Relaxed structures from a DFT study of these cases:
- rutile TiO2 with 1 Be for Ti and 1 interstitial Be in 16 formula units; lowest arrangement found, stress-free
- anatase TiO2 with 1 Be for Ti and 1 interstitial Be in 16 formula units; lowest arrangement found, stress-free

They can include metastable forms, forms that only their symmetry keeps from distorting, and reference structures, such as a clean host or a free molecule. Many lattices were held, and may come from another functional. Learned potentials proposed many of the starting structures, and made any amorphous part.

A crystal, started in the rutile structure (Be2Ti15O32), relaxed in PBEsol with the lattice free:
{"group": "C2/m", "cell": {"a": 13.056, "b": 11.689, "c": 9.134, "beta": 134.37}, "sites": [["Be", "4i", 0.1668, 0.5, 0.6328], ["O", "4i", 0.1567, 0, 0.7994], ["O", "4i", 0.1576, 0.5, 0.303], ["O", "4i", 0.1727, 0, 0.3042], ["O", "4i", 0.177, 0.5, 0.8178], ["O", "8j", 0.0879, 0.1256, 0.983], ["O", "8j", 0.092, 0.1254, 0.4881], ["O", "8j", 0.0954, 0.3761, 0.9944], ["O", "8j", 0.1066, 0.3788, 0.5081], ["O", "8j", 0.1534, 0.2527, 0.804], ["O", "8j", 0.1538, 0.2513, 0.3033], ["Ti", "2a", 0, 0, 0], ["Ti", "2b", 0, 0.5, 0], ["Ti", "2c", 0, 0, 0.5], ["Ti", "4g", 0, 0.2468, 0], ["Ti", "4h", 0, 0.2727, 0.5], ["Ti", "8j", 0.2451, 0.1277, 0.5107], ["Ti", "8j", 0.2496, 0.3748, 0.0059]]}

A crystal, started in the rutile structure (Be2Ti15O32), relaxed in r2SCAN+rVV10 with the lattice free:
{"group": "C2/m", "cell": {"a": 13.032, "b": 11.727, "c": 9.118, "beta": 134.38}, "sites": [["Be", "4i", 0.1645, 0.5, 0.6312], ["O", "4i", 0.1568, 0, 0.7996], ["O", "4i", 0.158, 0.5, 0.3028], ["O", "4i", 0.1726, 0, 0.3043], ["O", "4i", 0.1758, 0.5, 0.8166], ["O", "8j", 0.0879, 0.1255, 0.9827], ["O", "8j", 0.0919, 0.1255, 0.4878], ["O", "8j", 0.0951, 0.376, 0.9937], ["O", "8j", 0.1059, 0.3794, 0.507], ["O", "8j", 0.1538, 0.2528, 0.8037], ["O", "8j", 0.1542, 0.2512, 0.3033], ["Ti", "2a", 0, 0, 0], ["Ti", "2b", 0, 0.5, 0], ["Ti", "2c", 0, 0, 0.5], ["Ti", "4g", 0, 0.2472, 0], ["Ti", "4h", 0, 0.2727, 0.5], ["Ti", "8j", 0.2453, 0.1277, 0.5106], ["Ti", "8j", 0.2499, 0.3748, 0.0055]]}

A crystal, started in the rutile structure (Be2Ti15O32), relaxed in LDA with the lattice free:
{"group": "C2/m", "cell": {"a": 12.931, "b": 11.604, "c": 9.045, "beta": 134.33}, "sites": [["Be", "4i", 0.1655, 0.5, 0.631], ["O", "4i", 0.1573, 0, 0.7995], ["O", "4i", 0.1581, 0.5, 0.3024], ["O", "4i", 0.1728, 0, 0.3041], ["O", "4i", 0.1761, 0.5, 0.8162], ["O", "8j", 0.0881, 0.1254, 0.9825], ["O", "8j", 0.0913, 0.1259, 0.4869], ["O", "8j", 0.095, 0.3759, 0.9933], ["O", "8j", 0.1063, 0.3788, 0.5069], ["O", "8j", 0.1536, 0.2525, 0.8034], ["O", "8j", 0.1539, 0.251, 0.3028], ["Ti", "2a", 0, 0, 0], ["Ti", "2b", 0, 0.5, 0], ["Ti", "2c", 0, 0, 0.5], ["Ti", "4g", 0, 0.2475, 0], ["Ti", "4h", 0, 0.271, 0.5], ["Ti", "8j", 0.2458, 0.1277, 0.5103], ["Ti", "8j", 0.2499, 0.3748, 0.0052]]}
